Relaxed structures from a DFT study of the etch step (*N)2(*NH)SnF + HF(g) + H2O(g) → (*N)2SnF2···*NH2 + H2O(g) (HF adding across the Sn-N back bond (to *NH), with H2O as the proton's relay; Sn in place of the reacting Si atom) on β-Si3N4(0001) with 6.0 NH2 and 6.0 NH per nm²

They can include metastable forms, forms that only their symmetry keeps from distorting, and reference structures, such as a clean host or a free molecule. Many lattices were held, and may come from another functional. Learned potentials proposed many of the starting structures, and made any amorphous part.

A slab (2 F, 46 H, 68 N, 1 O, 44 Si and 1 Sn atoms), relaxed in r2SCAN+rVV10 with the first 60 atoms held:
162
Lattice="13.1581 0 0 -6.5791 11.3953 0 0 0 25" pbc="T T F"
H 10.907 0.976 6
H 6.859 1.361 6
H 1.971 1.461 6
H 4.328 4.775 6
H 0.28 5.159 6
H 8.55 5.26 6
H -2.251 8.573 6
H 6.859 8.958 6
H 1.971 9.058 6
H 4.546 1.866 6.36
H -0.657 2.727 6.36
H 9.269 3.005 6.359
H -2.033 5.664 6.36
H 5.922 6.525 6.36
H 2.689 6.803 6.359
H 4.546 9.463 6.36
H -0.657 10.323 6.36
H -3.89 10.602 6.359
N 8.772 0 7.197
Si 10.487 0.212 7.197
Si 7.731 1.379 7.197
Si 1.52 2.207 7.197
N -0.203 2.392 7.197
N 4.609 2.426 7.197
N 8.752 2.779 7.197
N 2.193 3.798 7.197
Si 3.908 4.011 7.197
Si 1.152 5.177 7.197
Si 8.099 6.006 7.197
N -1.97 6.225 7.197
N 6.376 6.191 7.197
N 2.173 6.577 7.197
N -4.386 7.597 7.197
Si -2.672 7.809 7.197
Si 7.731 8.975 7.197
Si 1.52 9.804 7.197
N -0.203 9.989 7.197
N 4.609 10.023 7.197
N -4.406 10.375 7.197
N 4.386 0 8.649
N 10.985 1.02 8.649
N 1.97 1.372 8.649
N 6.783 1.406 8.649
Si 5.059 1.591 8.649
Si -1.152 2.42 8.649
Si 9.251 3.586 8.649
N -2.193 3.799 8.649
N 4.406 4.818 8.649
N 0.203 5.205 8.649
N 8.549 5.171 8.649
Si -1.52 5.389 8.649
Si 5.427 6.218 8.649
Si 2.672 7.384 8.649
N 4.386 7.597 8.649
N -2.173 8.617 8.649
N 1.97 8.969 8.649
N 6.782 9.003 8.649
Si 5.059 9.188 8.649
Si -1.152 10.017 8.649
Si -3.908 11.183 8.649
N 8.768 0.016 10.13
Si 10.491 0.207 10.106
Si 7.73 1.401 10.106
Si 1.5 2.206 10.087
N -0.227 2.404 10.115
N 4.616 2.416 10.098
N 8.752 2.802 10.099
Si 3.915 4.005 10.113
Si 1.157 5.194 10.12
Si 8.084 6.003 10.099
N -1.948 6.215 10.095
N 6.363 6.195 10.088
N 2.183 6.595 10.1
N 8.774 7.583 10.129
Si -2.665 7.795 10.099
Si 7.739 8.966 10.095
Si 1.512 9.818 10.095
N -0.211 9.986 10.089
N 4.616 10.018 10.09
N -4.36 10.328 10.065
N 2.192 3.797 10.163
N 1.983 1.275 11.424
Si 5.424 6.225 11.549
Si 2.675 7.43 11.547
N 1.965 9 11.546
Si -3.878 11.134 11.51
N 10.981 1.005 11.569
N 6.78 1.434 11.566
Si 5.052 1.575 11.552
Si -1.182 2.417 11.584
Si 9.243 3.621 11.553
N -2.2 3.817 11.644
N 4.428 4.812 11.566
N 0.233 5.231 11.591
N 8.529 5.189 11.558
Si -1.492 5.399 11.564
N 4.393 7.612 11.633
N -2.173 8.604 11.55
N 6.802 9.034 11.551
Si 5.082 9.198 11.551
Si -1.146 9.988 11.55
N -2.172 11.37 11.642
N 4.434 2.431 12.915
N 8.736 2.741 12.932
N -2.036 6.267 12.927
N 6.436 6.259 12.918
N -0.152 9.985 12.937
N 4.561 10.057 12.931
N -4.436 10.385 12.946
Si 10.461 0.223 13.035
Si 7.718 1.369 13.02
Si 8.124 6.046 13.01
N 2.162 6.622 12.953
Si -2.68 7.845 13.023
Si 7.717 8.995 13.028
Si 1.541 9.801 13.024
N -0.324 2.417 13.073
Si 3.957 4.091 13.072
Si 1.145 5.261 13.09
N 8.752 0.004 13.175
Sn 1.655 2.108 13.205
N -4.384 7.637 13.178
N 2.272 3.996 13.364
H -0.524 3.266 13.612
H -2.44 5.635 13.618
H 6.089 6.928 13.607
H 4.182 9.418 13.63
H 9.443 2.791 13.658
H 2.899 6.623 13.655
H -3.732 10.407 13.683
H -0.551 10.585 13.654
H 4.552 1.896 13.771
N 6.724 1.367 14.44
N 8.669 5.21 14.423
N -2.231 8.727 14.435
N 6.716 8.905 14.429
N 10.922 0.974 14.531
H 11.578 1.746 14.463
N 4.554 4.876 14.469
N 0.124 5.194 14.451
N 2.105 9.013 14.45
H 8.306 4.283 14.591
H 5.521 5.128 14.59
H -0.635 5.838 14.598
H -1.246 8.844 14.627
H 6.05 9.651 14.576
H 6.299 2.241 14.723
H 1.758 8.091 14.67
F 2.212 1.181 14.836
H 7.136 0.912 15.245
H 10.168 1.174 15.176
H 0.386 4.666 15.272
H 4.058 4.7 15.33
H 8.663 5.764 15.27
H -2.735 8.462 15.271
H 7.212 8.705 15.288
H 2.164 9.599 15.272
H 12.388 0.362 15.617
H 0.793 0.388 15.714
O -0.019 0.445 16.249
H -0.057 1.941 16.423
F -0.126 2.921 16.38

A slab (2 F, 46 H, 68 N, 1 O, 44 Si and 1 Sn atoms), relaxed in r2SCAN+rVV10 with the first 60 atoms held:
162
Lattice="13.1581 0 0 -6.5791 11.3953 0 0 0 25" pbc="T T F"
H 10.907 0.976 6
H 6.859 1.361 6
H 1.971 1.461 6
H 4.328 4.775 6
H 0.28 5.159 6
H 8.55 5.26 6
H -2.251 8.573 6
H 6.859 8.958 6
H 1.971 9.058 6
H 4.546 1.866 6.36
H -0.657 2.727 6.36
H 9.269 3.005 6.359
H -2.033 5.664 6.36
H 5.922 6.525 6.36
H 2.689 6.803 6.359
H 4.546 9.463 6.36
H -0.657 10.323 6.36
H -3.89 10.602 6.359
N 8.772 0 7.197
Si 10.487 0.212 7.197
Si 7.731 1.379 7.197
Si 1.52 2.207 7.197
N -0.203 2.392 7.197
N 4.609 2.426 7.197
N 8.752 2.779 7.197
N 2.193 3.798 7.197
Si 3.908 4.011 7.197
Si 1.152 5.177 7.197
Si 8.099 6.006 7.197
N -1.97 6.225 7.197
N 6.376 6.191 7.197
N 2.173 6.577 7.197
N -4.386 7.597 7.197
Si -2.672 7.809 7.197
Si 7.731 8.975 7.197
Si 1.52 9.804 7.197
N -0.203 9.989 7.197
N 4.609 10.023 7.197
N -4.406 10.375 7.197
N 4.386 0 8.649
N 10.985 1.02 8.649
N 1.97 1.372 8.649
N 6.783 1.406 8.649
Si 5.059 1.591 8.649
Si -1.152 2.42 8.649
Si 9.251 3.586 8.649
N -2.193 3.799 8.649
N 4.406 4.818 8.649
N 0.203 5.205 8.649
N 8.549 5.171 8.649
Si -1.52 5.389 8.649
Si 5.427 6.218 8.649
Si 2.672 7.384 8.649
N 4.386 7.597 8.649
N -2.173 8.617 8.649
N 1.97 8.969 8.649
N 6.782 9.003 8.649
Si 5.059 9.188 8.649
Si -1.152 10.017 8.649
Si -3.908 11.183 8.649
N 8.773 0.002 10.119
Si 10.49 0.195 10.1
Si 7.734 1.386 10.099
Si 1.516 2.195 10.13
N -0.223 2.402 10.111
N 4.621 2.417 10.093
N 8.754 2.791 10.094
N 2.195 3.792 10.143
Si 3.914 4.001 10.105
Si 1.162 5.181 10.108
Si 8.085 6.011 10.094
N -1.944 6.224 10.093
N 6.366 6.2 10.083
N 2.173 6.593 10.098
N -4.381 7.59 10.125
Si -2.664 7.803 10.102
Si 7.741 8.975 10.096
Si 1.504 9.809 10.098
N -0.219 9.988 10.095
N 4.621 10.013 10.093
N -4.376 10.353 10.082
N 1.953 1.312 11.528
N 6.793 1.406 11.55
Si -1.225 2.422 11.516
Si 9.228 3.618 11.541
N 4.417 4.826 11.54
N 8.529 5.187 11.549
Si 5.421 6.221 11.538
N 1.954 8.987 11.549
N 6.798 9.005 11.547
Si 5.083 9.182 11.549
Si -3.907 11.166 11.542
N 10.982 0.992 11.572
Si 5.07 1.59 11.554
N 10.944 3.824 11.612
N 0.229 5.19 11.577
Si -1.492 5.402 11.552
Si 2.666 7.417 11.55
N 4.386 7.604 11.635
N -2.177 8.607 11.556
Si -1.163 10.005 11.558
N -2.189 11.391 11.654
N 4.603 2.502 12.919
N 8.741 2.728 12.917
N 6.43 6.228 12.911
N -2.019 6.262 12.928
N -0.167 9.99 12.944
N 4.575 10.036 12.938
Si 10.445 0.182 13.029
Si 7.712 1.364 13.015
Si 3.965 4.087 13.039
Si 8.116 6.026 13.004
N 2.156 6.597 12.957
Si -2.677 7.839 13.027
Si 7.71 8.955 13.025
Si 1.525 9.797 13.021
N -4.48 10.362 12.953
N -0.38 2.448 13.06
Si 1.174 5.208 13.051
N 2.168 11.393 13.146
N -4.379 7.607 13.175
N 2.28 3.933 13.285
Sn 1.67 2.029 13.448
H -0.452 3.384 13.505
H -2.406 5.624 13.622
H 2.918 6.558 13.635
H 6.072 6.883 13.605
H 4.165 9.394 13.618
H -0.536 10.63 13.646
H -0.971 1.871 13.724
H 4.387 1.879 13.697
H 9.309 2.961 13.722
H -3.804 10.449 13.71
N 6.763 1.32 14.448
N 4.458 4.964 14.441
N 0.113 5.058 14.398
N 8.64 5.18 14.43
N -2.242 8.71 14.441
N 6.719 8.814 14.425
N 2.111 9.013 14.44
N 11.025 0.921 14.483
F 2.993 0.987 14.492
H 5.435 5.136 14.618
H -0.573 5.77 14.595
H -1.269 8.894 14.635
H 6.134 2.073 14.683
H 8.133 4.336 14.663
H 1.793 8.079 14.651
H 6.024 9.507 14.657
H 11.697 0.406 15.059
H 10.378 1.421 15.077
H 0.494 4.617 15.225
H 8.704 5.778 15.245
H 7.14 8.405 15.248
H 7.192 0.915 15.267
F 0.903 2.218 15.321
H 3.953 4.704 15.279
H -2.766 8.501 15.278
H 2.158 9.594 15.266
H -5.844 10.72 15.69
H 0.447 0.781 16.035
O -6.488 11.269 16.153

A slab (2 F, 46 H, 68 N, 1 O, 44 Si and 1 Sn atoms), relaxed in r2SCAN+rVV10 with the first 60 atoms held:
162
Lattice="13.1581 0 0 -6.5791 11.3953 0 0 0 25" pbc="T T F"
H 10.907 0.976 6
H 6.859 1.361 6
H 1.971 1.461 6
H 4.328 4.775 6
H 0.28 5.159 6
H 8.55 5.26 6
H -2.251 8.573 6
H 6.859 8.958 6
H 1.971 9.058 6
H 4.546 1.866 6.36
H -0.657 2.727 6.36
H 9.269 3.005 6.359
H -2.033 5.664 6.36
H 5.922 6.525 6.36
H 2.689 6.803 6.359
H 4.546 9.463 6.36
H -0.657 10.323 6.36
H -3.89 10.602 6.359
N 8.772 0 7.197
Si 10.487 0.212 7.197
Si 7.731 1.379 7.197
Si 1.52 2.207 7.197
N -0.203 2.392 7.197
N 4.609 2.426 7.197
N 8.752 2.779 7.197
N 2.193 3.798 7.197
Si 3.908 4.011 7.197
Si 1.152 5.177 7.197
Si 8.099 6.006 7.197
N -1.97 6.225 7.197
N 6.376 6.191 7.197
N 2.173 6.577 7.197
N -4.386 7.597 7.197
Si -2.672 7.809 7.197
Si 7.731 8.975 7.197
Si 1.52 9.804 7.197
N -0.203 9.989 7.197
N 4.609 10.023 7.197
N -4.406 10.375 7.197
N 4.386 0 8.649
N 10.985 1.02 8.649
N 1.97 1.372 8.649
N 6.783 1.406 8.649
Si 5.059 1.591 8.649
Si -1.152 2.42 8.649
Si 9.251 3.586 8.649
N -2.193 3.799 8.649
N 4.406 4.818 8.649
N 0.203 5.205 8.649
N 8.549 5.171 8.649
Si -1.52 5.389 8.649
Si 5.427 6.218 8.649
Si 2.672 7.384 8.649
N 4.386 7.597 8.649
N -2.173 8.617 8.649
N 1.97 8.969 8.649
N 6.782 9.003 8.649
Si 5.059 9.188 8.649
Si -1.152 10.017 8.649
Si -3.908 11.183 8.649
N 8.766 0.017 10.127
Si 10.488 0.209 10.105
Si 7.73 1.406 10.108
Si 1.5 2.206 10.086
N -0.226 2.401 10.114
N 4.614 2.416 10.097
N 8.756 2.804 10.102
Si 3.914 4.004 10.111
Si 1.156 5.193 10.119
Si 8.09 6.002 10.101
N -1.949 6.214 10.097
N 6.366 6.197 10.086
N 2.183 6.595 10.1
N 8.773 7.584 10.127
Si -2.665 7.795 10.102
Si 7.739 8.967 10.095
Si 1.511 9.82 10.093
N -0.212 9.985 10.089
N 4.614 10.019 10.09
N -4.361 10.328 10.064
N 2.191 3.797 10.164
N 1.991 1.275 11.419
Si 5.053 1.572 11.549
Si 5.425 6.226 11.54
Si 2.673 7.432 11.545
N 1.964 9.001 11.545
Si -1.147 9.984 11.55
Si -3.875 11.133 11.508
N 10.979 1.004 11.564
N 6.778 1.442 11.565
Si -1.174 2.408 11.59
Si 9.247 3.618 11.564
N 4.427 4.815 11.562
N 0.232 5.229 11.591
N 8.536 5.19 11.561
Si -1.496 5.396 11.567
N 4.394 7.613 11.637
N -2.173 8.602 11.552
N 6.801 9.047 11.555
Si 5.08 9.203 11.552
N -2.17 11.368 11.636
N -2.192 3.81 11.652
N 4.425 2.424 12.913
N 8.74 2.748 12.947
N 6.445 6.248 12.905
N -2.024 6.269 12.934
N -0.154 9.991 12.935
N 4.54 10.051 12.94
Si 10.459 0.238 13.034
Si 7.718 1.381 13.02
Si 8.138 6.048 13.017
N 2.167 6.622 12.955
Si -2.67 7.849 13.038
Si 7.73 9 13.025
Si 1.535 9.814 13.015
N -4.433 10.402 12.957
N -0.295 2.38 13.064
Si 3.965 4.089 13.066
Si 1.148 5.258 13.079
N 8.75 0.011 13.166
Sn 1.684 2.105 13.203
N -4.381 7.643 13.161
N 2.282 4.006 13.366
H 9.492 2.689 13.638
H -2.426 5.64 13.63
H 2.914 6.609 13.647
H 4.052 9.417 13.577
H -0.572 3.158 13.665
H 6.014 6.78 13.652
H -3.698 10.368 13.667
H -0.561 10.579 13.657
H 4.594 1.907 13.771
N 6.71 1.369 14.436
N 8.67 5.249 14.441
N -2.244 8.736 14.439
N 2.113 9.019 14.44
H 5.864 9.444 14.422
N 10.828 1.104 14.478
N 4.586 4.868 14.468
N 0.119 5.177 14.455
N 6.79 9.04 14.48
H 8.429 4.286 14.621
H 5.58 4.982 14.602
H -0.592 5.882 14.587
H 1.761 8.092 14.634
H 11.792 1.35 14.653
H 6.333 2.261 14.733
H -1.266 8.865 14.653
F 2.254 1.32 14.906
H 6.833 8.238 15.095
H 7.139 0.916 15.233
H 10.382 0.732 15.306
H 4.107 4.62 15.323
H 0.585 4.941 15.32
H 8.767 5.805 15.28
H -2.788 8.536 15.276
H 2.093 9.597 15.271
H -5.623 10.15 15.654
H -4.676 11.321 16.027
O -5.12 10.548 16.414
H -4.343 9.345 16.725
F -3.939 8.443 16.823

A slab (2 F, 46 H, 68 N, 1 O, 44 Si and 1 Sn atoms), relaxed in r2SCAN+rVV10 with the first 60 atoms held:
162
Lattice="13.1581 0 0 -6.5791 11.3953 0 0 0 25" pbc="T T F"
H 10.907 0.976 6
H 6.859 1.361 6
H 1.971 1.461 6
H 4.328 4.775 6
H 0.28 5.159 6
H 8.55 5.26 6
H -2.251 8.573 6
H 6.859 8.958 6
H 1.971 9.058 6
H 4.546 1.866 6.36
H -0.657 2.727 6.36
H 9.269 3.005 6.359
H -2.033 5.664 6.36
H 5.922 6.525 6.36
H 2.689 6.803 6.359
H 4.546 9.463 6.36
H -0.657 10.323 6.36
H -3.89 10.602 6.359
N 8.772 0 7.197
Si 10.487 0.212 7.197
Si 7.731 1.379 7.197
Si 1.52 2.207 7.197
N -0.203 2.392 7.197
N 4.609 2.426 7.197
N 8.752 2.779 7.197
N 2.193 3.798 7.197
Si 3.908 4.011 7.197
Si 1.152 5.177 7.197
Si 8.099 6.006 7.197
N -1.97 6.225 7.197
N 6.376 6.191 7.197
N 2.173 6.577 7.197
N -4.386 7.597 7.197
Si -2.672 7.809 7.197
Si 7.731 8.975 7.197
Si 1.52 9.804 7.197
N -0.203 9.989 7.197
N 4.609 10.023 7.197
N -4.406 10.375 7.197
N 4.386 0 8.649
N 10.985 1.02 8.649
N 1.97 1.372 8.649
N 6.783 1.406 8.649
Si 5.059 1.591 8.649
Si -1.152 2.42 8.649
Si 9.251 3.586 8.649
N -2.193 3.799 8.649
N 4.406 4.818 8.649
N 0.203 5.205 8.649
N 8.549 5.171 8.649
Si -1.52 5.389 8.649
Si 5.427 6.218 8.649
Si 2.672 7.384 8.649
N 4.386 7.597 8.649
N -2.173 8.617 8.649
N 1.97 8.969 8.649
N 6.782 9.003 8.649
Si 5.059 9.188 8.649
Si -1.152 10.017 8.649
Si -3.908 11.183 8.649
N 8.764 0.018 10.129
Si 10.487 0.21 10.104
Si 7.727 1.407 10.11
Si 1.5 2.208 10.083
N -0.225 2.405 10.111
N 4.61 2.413 10.097
N 8.753 2.805 10.101
Si 3.919 4.006 10.117
Si 1.157 5.195 10.122
Si 8.085 6 10.101
N -1.949 6.213 10.097
N 6.364 6.198 10.087
N 2.183 6.597 10.103
N 8.775 7.581 10.131
Si -2.665 7.794 10.1
Si 7.74 8.963 10.094
Si 1.513 9.819 10.095
N -0.21 9.981 10.088
N 4.617 10.022 10.089
N -4.355 10.32 10.061
N 2.193 3.8 10.169
N 1.987 1.264 11.406
Si 5.044 1.567 11.548
Si 5.427 6.229 11.55
Si 2.684 7.438 11.545
N 1.966 9.003 11.549
Si -1.14 9.981 11.55
Si -3.872 11.128 11.502
N 10.973 1.011 11.56
N 6.772 1.447 11.569
Si -1.173 2.409 11.584
Si 9.245 3.617 11.561
N -2.194 3.81 11.648
N 4.444 4.807 11.57
N 0.229 5.238 11.6
N 8.529 5.187 11.562
Si -1.5 5.393 11.565
N 4.401 7.621 11.63
N -2.164 8.595 11.554
N 6.808 9.047 11.555
Si 5.087 9.21 11.553
N -2.167 11.36 11.628
N 4.38 2.398 12.914
N 8.745 2.745 12.944
N -2.047 6.25 12.939
N 6.439 6.28 12.918
N -0.148 9.992 12.937
N 4.564 10.073 12.932
Si 10.461 0.242 13.032
Si 7.717 1.384 13.023
N -0.276 2.391 13.043
Si 8.125 6.053 13.012
N 2.189 6.625 12.955
Si -2.677 7.84 13.027
Si 7.724 9.012 13.031
Si 1.547 9.813 13.025
N -4.424 10.403 12.955
Si 3.973 4.087 13.085
Si 1.165 5.267 13.076
N 8.75 0.016 13.173
Sn 1.711 2.105 13.187
N -4.382 7.646 13.177
N 2.284 4.01 13.355
H 9.503 2.68 13.627
H -2.516 5.623 13.597
H 2.935 6.616 13.647
H 6.097 6.961 13.598
H 4.194 9.435 13.637
H -0.549 10.599 13.649
H -0.596 3.128 13.667
H -3.704 10.396 13.678
H 4.659 1.929 13.774
N 6.703 1.396 14.434
N 8.683 5.219 14.417
H -0.653 5.889 14.401
N -2.221 8.727 14.433
N 6.723 8.928 14.433
N 10.836 1.116 14.471
H 8.4 4.257 14.539
N 4.62 4.768 14.496
N 0.16 5.286 14.497
N 2.115 9.026 14.451
H 5.54 5.167 14.563
H -1.236 8.858 14.615
H 6.097 9.707 14.59
H 11.8 1.341 14.666
H 6.352 2.298 14.738
H 1.804 8.089 14.661
F 2.053 1.316 14.953
H 7.105 0.921 15.233
H 10.347 0.798 15.297
H 4.026 4.891 15.307
H 0.724 5.616 15.28
H 8.624 5.738 15.283
H -2.713 8.456 15.275
H 7.232 8.711 15.281
H 2.146 9.601 15.282
H 0.391 3.719 15.726
H 1.328 2.516 16.064
O 0.889 3.294 16.457
H 1.898 4.391 16.619
F 2.451 5.208 16.601

A slab (2 F, 46 H, 68 N, 1 O, 44 Si and 1 Sn atoms), relaxed in r2SCAN+rVV10 with the first 60 atoms held:
162
Lattice="13.1581 0 0 -6.5791 11.3953 0 0 0 25" pbc="T T F"
H 10.907 0.976 6
H 6.859 1.361 6
H 1.971 1.461 6
H 4.328 4.775 6
H 0.28 5.159 6
H 8.55 5.26 6
H -2.251 8.573 6
H 6.859 8.958 6
H 1.971 9.058 6
H 4.546 1.866 6.36
H -0.657 2.727 6.36
H 9.269 3.005 6.359
H -2.033 5.664 6.36
H 5.922 6.525 6.36
H 2.689 6.803 6.359
H 4.546 9.463 6.36
H -0.657 10.323 6.36
H -3.89 10.602 6.359
N 8.772 0 7.197
Si 10.487 0.212 7.197
Si 7.731 1.379 7.197
Si 1.52 2.207 7.197
N -0.203 2.392 7.197
N 4.609 2.426 7.197
N 8.752 2.779 7.197
N 2.193 3.798 7.197
Si 3.908 4.011 7.197
Si 1.152 5.177 7.197
Si 8.099 6.006 7.197
N -1.97 6.225 7.197
N 6.376 6.191 7.197
N 2.173 6.577 7.197
N -4.386 7.597 7.197
Si -2.672 7.809 7.197
Si 7.731 8.975 7.197
Si 1.52 9.804 7.197
N -0.203 9.989 7.197
N 4.609 10.023 7.197
N -4.406 10.375 7.197
N 4.386 0 8.649
N 10.985 1.02 8.649
N 1.97 1.372 8.649
N 6.783 1.406 8.649
Si 5.059 1.591 8.649
Si -1.152 2.42 8.649
Si 9.251 3.586 8.649
N -2.193 3.799 8.649
N 4.406 4.818 8.649
N 0.203 5.205 8.649
N 8.549 5.171 8.649
Si -1.52 5.389 8.649
Si 5.427 6.218 8.649
Si 2.672 7.384 8.649
N 4.386 7.597 8.649
N -2.173 8.617 8.649
N 1.97 8.969 8.649
N 6.782 9.003 8.649
Si 5.059 9.188 8.649
Si -1.152 10.017 8.649
Si -3.908 11.183 8.649
N 8.764 0.017 10.127
Si 10.487 0.21 10.104
Si 7.728 1.406 10.109
Si 1.5 2.206 10.084
N -0.224 2.405 10.11
N 4.61 2.414 10.098
N 8.753 2.804 10.101
Si 3.918 4.005 10.114
Si 1.158 5.195 10.12
Si 8.085 5.999 10.101
N -1.946 6.215 10.097
N 6.363 6.195 10.088
N 2.185 6.595 10.101
N 8.774 7.581 10.13
Si -2.666 7.794 10.099
Si 7.738 8.964 10.095
Si 1.513 9.819 10.095
N -0.211 9.984 10.088
N 4.615 10.021 10.09
N -4.358 10.323 10.062
N 2.194 3.798 10.17
N 1.989 1.266 11.413
Si 5.045 1.566 11.549
Si 2.678 7.436 11.547
N 1.962 9 11.547
Si -1.14 9.982 11.55
Si -3.874 11.126 11.506
N 10.976 1.013 11.557
N 6.772 1.444 11.568
Si -1.173 2.413 11.583
Si 9.247 3.615 11.563
N -2.193 3.814 11.646
N 4.437 4.809 11.57
N 0.235 5.232 11.594
N 8.533 5.186 11.561
Si -1.494 5.395 11.566
Si 5.427 6.231 11.55
N 4.396 7.618 11.635
N -2.17 8.6 11.551
N 6.804 9.044 11.554
Si 5.082 9.209 11.555
N -2.169 11.36 11.635
N 4.392 2.401 12.92
N 8.745 2.744 12.945
N -2.027 6.264 12.936
N 6.441 6.269 12.917
N -0.15 9.983 12.939
N 4.559 10.073 12.934
Si 10.46 0.247 13.03
Si 7.721 1.379 13.018
N -0.283 2.404 13.046
Si 8.13 6.049 13.011
N 2.176 6.616 12.953
Si -2.676 7.841 13.023
Si 7.717 9.003 13.032
Si 1.546 9.81 13.028
N -4.429 10.398 12.959
Si 3.97 4.085 13.074
Si 1.155 5.258 13.079
N 8.75 0.01 13.159
Sn 1.693 2.104 13.193
N -4.38 7.644 13.174
N 2.286 4.003 13.383
H 9.504 2.659 13.628
H -0.554 3.189 13.641
H -2.453 5.633 13.618
H 2.92 6.617 13.648
H 6.105 6.953 13.598
H 4.179 9.436 13.635
H -3.694 10.372 13.667
H -0.552 10.582 13.656
H 4.677 1.926 13.774
N 6.709 1.387 14.436
N 8.684 5.22 14.419
N -2.232 8.732 14.435
N 6.711 8.895 14.421
N 10.825 1.142 14.457
H 8.433 4.248 14.537
N 4.61 4.838 14.466
H 5.572 5.124 14.546
N 0.119 5.187 14.454
N 2.105 9.031 14.452
H 11.792 1.426 14.55
H -0.6 5.888 14.558
H -1.249 8.858 14.632
H 6.004 9.601 14.572
H 6.396 2.3 14.747
H 1.804 8.101 14.696
F 2.05 1.258 14.94
H 7.135 0.911 15.222
H 10.52 0.66 15.296
H 4.147 4.661 15.345
H 0.594 4.992 15.325
H 8.625 5.737 15.286
H -2.741 8.466 15.268
H 7.196 8.694 15.286
H 2.343 9.596 15.254
H 1.064 0.209 15.884
F 4.793 10.366 16.516
H 5.701 10.698 16.533
O -5.979 11.165 16.629
H 0.752 0.346 17.384

A slab (2 F, 46 H, 68 N, 1 O, 44 Si and 1 Sn atoms), relaxed in r2SCAN+rVV10 with the first 60 atoms held:
162
Lattice="13.1581 0 0 -6.5791 11.3953 0 0 0 25" pbc="T T F"
H 10.907 0.976 6
H 6.859 1.361 6
H 1.971 1.461 6
H 4.328 4.775 6
H 0.28 5.159 6
H 8.55 5.26 6
H -2.251 8.573 6
H 6.859 8.958 6
H 1.971 9.058 6
H 4.546 1.866 6.36
H -0.657 2.727 6.36
H 9.269 3.005 6.359
H -2.033 5.664 6.36
H 5.922 6.525 6.36
H 2.689 6.803 6.359
H 4.546 9.463 6.36
H -0.657 10.323 6.36
H -3.89 10.602 6.359
N 8.772 0 7.197
Si 10.487 0.212 7.197
Si 7.731 1.379 7.197
Si 1.52 2.207 7.197
N -0.203 2.392 7.197
N 4.609 2.426 7.197
N 8.752 2.779 7.197
N 2.193 3.798 7.197
Si 3.908 4.011 7.197
Si 1.152 5.177 7.197
Si 8.099 6.006 7.197
N -1.97 6.225 7.197
N 6.376 6.191 7.197
N 2.173 6.577 7.197
N -4.386 7.597 7.197
Si -2.672 7.809 7.197
Si 7.731 8.975 7.197
Si 1.52 9.804 7.197
N -0.203 9.989 7.197
N 4.609 10.023 7.197
N -4.406 10.375 7.197
N 4.386 0 8.649
N 10.985 1.02 8.649
N 1.97 1.372 8.649
N 6.783 1.406 8.649
Si 5.059 1.591 8.649
Si -1.152 2.42 8.649
Si 9.251 3.586 8.649
N -2.193 3.799 8.649
N 4.406 4.818 8.649
N 0.203 5.205 8.649
N 8.549 5.171 8.649
Si -1.52 5.389 8.649
Si 5.427 6.218 8.649
Si 2.672 7.384 8.649
N 4.386 7.597 8.649
N -2.173 8.617 8.649
N 1.97 8.969 8.649
N 6.782 9.003 8.649
Si 5.059 9.188 8.649
Si -1.152 10.017 8.649
Si -3.908 11.183 8.649
N 8.768 0.016 10.13
Si 10.491 0.208 10.106
Si 7.73 1.401 10.107
Si 1.501 2.206 10.087
N -0.226 2.403 10.114
N 4.616 2.416 10.098
N 8.753 2.802 10.1
Si 3.916 4.005 10.114
Si 1.157 5.194 10.12
Si 8.084 6.002 10.099
N -1.949 6.215 10.095
N 6.363 6.195 10.087
N 2.183 6.595 10.1
N 8.774 7.583 10.129
Si -2.665 7.795 10.1
Si 7.739 8.965 10.095
Si 1.513 9.818 10.095
N -0.211 9.985 10.089
N 4.618 10.02 10.09
N -4.36 10.327 10.064
N 2.192 3.797 10.163
N 1.987 1.275 11.422
Si 5.424 6.226 11.548
Si 2.675 7.43 11.547
N 1.967 9 11.546
Si -3.877 11.133 11.509
N 10.982 1.005 11.568
N 6.78 1.435 11.567
Si 5.051 1.574 11.553
Si -1.179 2.415 11.584
Si 9.244 3.621 11.553
N -2.198 3.815 11.645
N 4.429 4.812 11.566
N 0.234 5.233 11.591
N 8.53 5.189 11.558
Si -1.492 5.398 11.564
N 4.394 7.613 11.633
N -2.173 8.603 11.551
N 6.802 9.032 11.552
Si 5.082 9.199 11.55
Si -1.145 9.985 11.551
N -2.17 11.368 11.641
N 4.429 2.428 12.916
N 8.734 2.742 12.932
N -2.036 6.267 12.928
N 6.437 6.26 12.917
N -0.15 9.98 12.937
N 4.563 10.058 12.932
N -4.437 10.386 12.945
Si 10.461 0.223 13.033
Si 7.718 1.37 13.02
Si 8.124 6.046 13.01
N 2.163 6.624 12.954
Si -2.679 7.844 13.024
Si 7.717 8.996 13.028
Si 1.543 9.8 13.025
N -0.317 2.415 13.07
Si 3.959 4.092 13.073
Si 1.146 5.263 13.09
N 8.753 0.004 13.174
Sn 1.665 2.107 13.204
N -4.383 7.637 13.178
N 2.274 3.998 13.36
H -0.517 3.263 13.611
H -2.433 5.633 13.621
H 6.088 6.926 13.608
H 4.185 9.419 13.631
H 9.433 2.806 13.665
H 2.899 6.625 13.657
H -3.74 10.418 13.687
H -0.554 10.571 13.659
H 4.578 1.905 13.775
N 6.728 1.371 14.442
N 0.122 5.19 14.449
N 8.666 5.212 14.426
N -2.23 8.724 14.437
N 6.719 8.908 14.431
N 10.922 0.976 14.53
H 11.575 1.75 14.455
N 4.561 4.872 14.469
N 2.108 9.017 14.454
H 8.293 4.289 14.597
H 5.528 5.128 14.585
H -0.626 5.843 14.602
H -1.246 8.833 14.639
H 6.052 9.653 14.579
H 6.314 2.247 14.738
H 1.763 8.097 14.684
F 2.218 1.172 14.833
H 7.122 0.894 15.242
H 10.163 1.183 15.165
H 0.402 4.678 15.275
H 4.069 4.7 15.333
H 8.66 5.766 15.272
H -2.747 8.475 15.27
H 7.22 8.709 15.288
H 2.177 9.608 15.272
H 12.387 0.373 15.61
H 0.795 0.371 15.69
O -0.009 0.447 16.233
H -0.014 1.949 16.417
F -0.057 2.93 16.391
